Relaxed structures from a DFT study of interstitial H in amorphous In-Ga-Zn oxide (In:Ga:Zn = 5:1:3)

They can include metastable forms and reference structures, such as a clean host or a free molecule. Learned potentials proposed many of the starting structures, and made any amorphous part.

A periodic cell (Ga8HIn40O96Zn24, charge -1), relaxed in HSE06:
169
Lattice="13.0195 0 0 0 13.0195 0 0 0 13.0195" pbc="T T T"
In 12.846 6.353 0.12
O 11.104 10.431 0.055
O 0.637 8.474 0.235
In 1.435 1.133 0.321
In 4.33 12.272 0.251
O 9.528 2.26 0.41
O 11.132 7.325 0.51
In 8.977 7.363 0.54
O 12.322 0.527 0.633
In 11.647 2.717 0.589
In 7.912 3.765 0.59
O 3.869 5.332 0.674
O 6.969 7.986 0.702
In 2.698 8.936 0.739
O 5.912 3.342 0.88
O 2.711 10.967 0.879
In 2.024 4.247 0.962
In 5.147 6.993 1.098
Ga 6.269 9.639 1.167
Zn 9.128 0.55 1.33
O 0.575 2.78 1.376
In 11.916 9.159 1.425
Zn 9.276 10.853 1.428
O 4.725 8.947 1.933
H 6.789 0.731 2.019
O 0.556 5.731 1.987
O 9.69 9.015 1.977
O 7.317 10.802 2.092
O 2.338 0.612 2.221
Zn 4.437 0.767 2.412
O 10.997 3.748 2.356
In 4.694 4.115 2.412
Zn 12.073 12.731 2.388
O 7.603 0.745 2.544
O 12.921 10.938 2.549
Zn 1.857 11.564 2.507
O 7.913 3.948 2.643
O 8.857 6.321 2.632
O 2.257 8.27 2.635
O 10.135 12.387 2.579
O 2.705 3.586 2.836
O 5.54 5.942 2.782
Ga 9.604 4.503 3.309
Zn 0.811 7.322 3.286
Ga 1.61 1.997 3.385
O 5.267 2.368 3.357
In 12.525 4.669 3.442
O 12.07 8.362 3.395
O 0.06 0.846 3.61
Zn 7.217 5.835 3.578
In 10.047 7.724 3.623
In 3.712 9.055 3.849
In 7.347 2.332 3.873
In 6.512 11.508 3.851
O 5.084 12.915 4.056
O 10.828 5.693 4.233
O 2.586 10.893 4.218
O 0.639 3.31 4.444
Zn 9.663 12.161 4.425
In 12.532 10.241 4.479
O 5.499 9.913 4.601
O 9.108 3.3 4.749
O 0.758 6.148 4.826
Zn 3.417 12.514 4.835
O 2.708 1.409 4.949
O 4.133 4.448 5.034
In 2.14 4.615 5.085
O 10.59 10.604 5.243
O 7.892 12.209 5.236
O 4.077 7.615 5.315
Ga 12.782 0.648 5.354
In 4.581 2.41 5.395
O 6.94 5.533 5.46
O 9.158 7.911 5.482
O 10.883 0.569 5.562
O 0.852 9.163 5.566
O 6.631 2.39 5.789
O 0.099 11.901 5.845
Zn 10.272 2.358 5.977
Zn 4.978 5.982 5.963
Zn 10.752 5.788 6.157
Zn 0.468 7.452 6.298
In 5.263 8.969 6.417
In 7.752 3.942 6.611
O 11.425 3.94 6.562
In 1.785 10.664 6.607
Zn 7.927 6.893 6.662
O 0.399 1.636 6.773
O 3.147 12.291 6.793
In 10.173 8.939 6.926
Ga 7.412 12.038 7.029
In 11.073 11.975 6.965
O 1.484 4.38 7.09
O 11.616 7.265 7.102
In 2.348 1.106 7.313
Ga 13.006 3.381 7.277
O 9.151 5.42 7.273
O 6.244 7.452 7.334
O 3.941 2.35 7.386
O 6.318 10.576 7.405
O 3.557 9.662 7.452
O 9.164 2.574 7.572
O 11.61 10.084 7.704
O 9.098 11.767 7.785
O 4.304 5.472 7.851
O 6.445 0.22 8.041
Zn 4.551 11.4 7.951
O 1.247 7.557 8.101
Zn 7.645 1.678 8.431
O 8.797 8.619 8.505
O 6.791 3.539 8.589
In 10.324 4.12 8.554
In 2.174 5.633 8.633
O 1.373 10.658 8.725
O 11.954 12.763 8.655
In 4.669 3.638 8.878
O 12.211 3.133 8.964
In 12.323 7.223 9.139
In 2.606 8.855 9.136
Zn 7.055 9.611 9.083
In 5.429 6.79 9.199
O 1.725 0.819 9.322
In 12.374 10.834 9.435
Ga 9.016 11.929 9.647
O 0.324 5.561 9.678
O 7.494 6.373 9.713
O 4.219 11.877 9.733
In 12.622 1.281 9.819
O 10.499 6.239 9.804
O 5.444 8.786 9.774
Zn 5.586 0.196 9.927
O 8.476 0.648 9.916
O 3.271 6.997 9.886
Ga 8.988 7.381 9.872
O 2.81 4.092 10.009
O 4.72 2.022 10.297
O 7.574 11.024 10.283
O 9.431 3.766 10.38
In 2.254 11.88 10.361
In 7.351 4.498 10.462
O 12.285 8.872 10.451
O 10.48 11.194 10.497
O 5.298 5.112 10.645
In 2.655 2.116 10.782
Zn 0.287 4.186 10.978
O 2.588 9.781 11.062
O 11.121 1.139 11.293
In 9.198 1.878 11.323
O 0.229 11.562 11.253
O 0.641 2.284 11.439
Zn 4.67 9.342 11.407
Zn 10.26 5.201 11.532
O 9.159 8.166 11.534
Zn 10.541 9.426 11.459
In 3.471 5.738 11.591
O 7.32 2.85 11.737
Zn 0.667 9.637 11.708
O 5.883 0.196 11.936
O 2.709 0.126 11.996
Zn 7.234 11.78 12.03
In 11.324 12.294 12.203
In 5.3 2.189 12.348
O 1.461 5.384 12.285
O 11.831 4.491 12.39
O 3.979 7.778 12.533
O 8.635 5.436 12.631
O 5.629 10.549 12.682
O 3.144 2.656 12.825
O 8.959 12.236 12.944

A periodic cell (Ga8In40O96Zn24), relaxed in r2SCAN:
168
Lattice="13.0195 0 0 0 13.0195 0 0 0 13.0195" pbc="T T T"
In 12.87 6.323 0.103
O 10.899 10.476 0.089
In 1.346 1.097 0.186
O 0.601 8.485 0.194
In 4.282 12.11 0.252
O 9.485 2.289 0.501
In 8.992 7.309 0.54
O 11.143 7.293 0.464
O 12.278 0.557 0.611
In 11.564 2.729 0.616
In 7.877 3.758 0.646
In 2.657 8.943 0.633
O 3.925 5.323 0.704
O 6.982 7.921 0.686
O 2.647 10.968 0.902
O 5.888 3.277 0.998
In 2.106 4.255 0.952
Ga 6.377 9.611 1.085
In 5.118 7.022 1.193
O 0.562 2.801 1.349
Zn 8.937 0.528 1.379
In 11.893 9.141 1.386
Zn 9.383 10.774 1.508
O 4.838 9.042 1.944
O 7.469 10.805 1.902
O 0.645 5.746 1.976
O 9.72 8.926 1.999
O 2.185 0.646 2.135
O 4.866 12.525 2.251
Zn 12.023 12.684 2.332
O 11.041 3.821 2.385
O 12.907 10.92 2.49
Zn 1.815 11.654 2.521
O 10.132 12.311 2.516
In 4.767 4.092 2.559
O 8.89 6.293 2.636
O 2.372 8.235 2.556
O 7.911 3.939 2.707
O 7.728 0.6 2.817
O 2.763 3.429 2.806
O 5.577 5.948 2.845
Zn 3.966 1.055 2.958
Ga 1.249 2.119 3.023
Ga 9.616 4.517 3.338
Zn 0.895 7.398 3.282
O 12.116 8.339 3.373
In 6.529 11.944 3.397
O 5.35 2.321 3.547
In 12.531 4.819 3.474
O 12.975 0.849 3.558
Zn 7.267 5.832 3.614
In 10.065 7.713 3.672
In 3.732 9.284 3.725
In 7.471 2.26 3.925
O 2.481 10.946 4.217
O 10.825 5.735 4.305
O 0.639 3.317 4.362
Zn 9.54 12.177 4.354
In 12.517 10.243 4.451
O 5.208 10.743 4.677
O 9.169 3.357 4.811
O 0.813 6.168 4.798
O 3.336 1.022 4.941
O 4.182 4.522 4.991
O 4.44 7.823 5.03
Zn 3.812 12.15 4.997
In 2.166 4.576 5.058
O 10.543 10.63 5.184
O 7.764 12.213 5.16
Ga 12.784 0.621 5.325
O 10.886 0.581 5.532
O 6.973 5.53 5.488
O 9.088 7.94 5.491
O 0.851 9.118 5.522
In 4.73 2.525 5.587
O 0.102 11.883 5.819
O 6.767 2.33 5.899
Zn 5.047 6.104 5.929
Zn 10.313 2.353 6.001
Zn 10.774 5.751 6.226
Zn 0.439 7.433 6.3
In 5.353 9.143 6.297
O 0.566 1.641 6.642
O 11.473 3.913 6.578
In 7.833 3.967 6.639
In 1.761 10.607 6.617
Zn 7.935 6.899 6.728
In 10.155 8.947 6.913
In 11.011 11.98 6.915
O 3.213 12.138 6.912
Ga 7.344 12.062 6.95
O 1.486 4.413 7.045
O 11.61 7.271 7.108
In 2.454 0.98 7.288
Ga 0.046 3.335 7.263
O 9.192 5.441 7.345
O 6.208 7.504 7.25
O 3.575 9.564 7.43
O 3.854 2.445 7.453
O 6.357 10.554 7.454
O 9.214 2.543 7.609
O 11.619 10.096 7.649
O 9.034 11.8 7.748
O 4.309 5.497 7.794
O 6.354 0.221 7.983
O 1.234 7.551 8.097
Zn 4.57 11.255 8.107
Zn 7.598 1.68 8.357
O 8.804 8.608 8.524
O 6.811 3.55 8.591
In 10.368 4.062 8.624
In 2.177 5.623 8.623
O 11.973 12.771 8.577
O 1.374 10.617 8.753
In 4.707 3.683 8.929
O 12.306 3.104 8.961
In 5.439 6.803 9.14
Zn 7.097 9.579 9.111
In 12.307 7.217 9.159
In 2.614 8.824 9.153
O 1.763 0.749 9.308
In 12.337 10.853 9.408
Ga 8.923 11.959 9.613
O 0.329 5.555 9.696
O 7.494 6.357 9.655
O 5.443 8.796 9.745
In 12.627 1.236 9.816
O 10.504 6.191 9.847
Zn 5.623 0.185 9.936
O 8.267 0.646 9.909
O 3.29 6.977 9.889
Ga 8.998 7.343 9.881
O 4.288 11.803 9.876
O 2.82 4.08 10.004
O 4.774 1.978 10.294
O 7.51 11.035 10.309
O 9.437 3.674 10.438
O 12.206 8.902 10.447
O 10.417 11.226 10.444
In 2.258 11.844 10.381
In 7.403 4.49 10.49
O 5.319 5.095 10.636
In 2.696 2.085 10.728
Zn 0.315 4.154 10.965
O 2.559 9.747 11.123
O 11.09 1.182 11.242
O 0.176 11.586 11.259
In 9.085 1.72 11.437
O 0.675 2.243 11.415
Zn 4.718 9.326 11.389
Zn 10.435 9.474 11.415
O 9.114 8.163 11.532
Zn 10.266 5.118 11.56
In 3.52 5.749 11.61
Zn 0.598 9.647 11.667
O 7.269 2.844 11.787
O 2.743 0.085 12.02
Zn 7.204 11.863 12.038
O 5.753 0.197 12.192
In 11.204 12.342 12.185
O 1.5 5.361 12.267
In 5.274 2.244 12.38
O 11.868 4.454 12.389
O 4.023 7.784 12.54
O 8.611 5.4 12.605
O 5.659 10.527 12.642
O 8.933 12.665 12.668
O 3.14 2.642 12.794
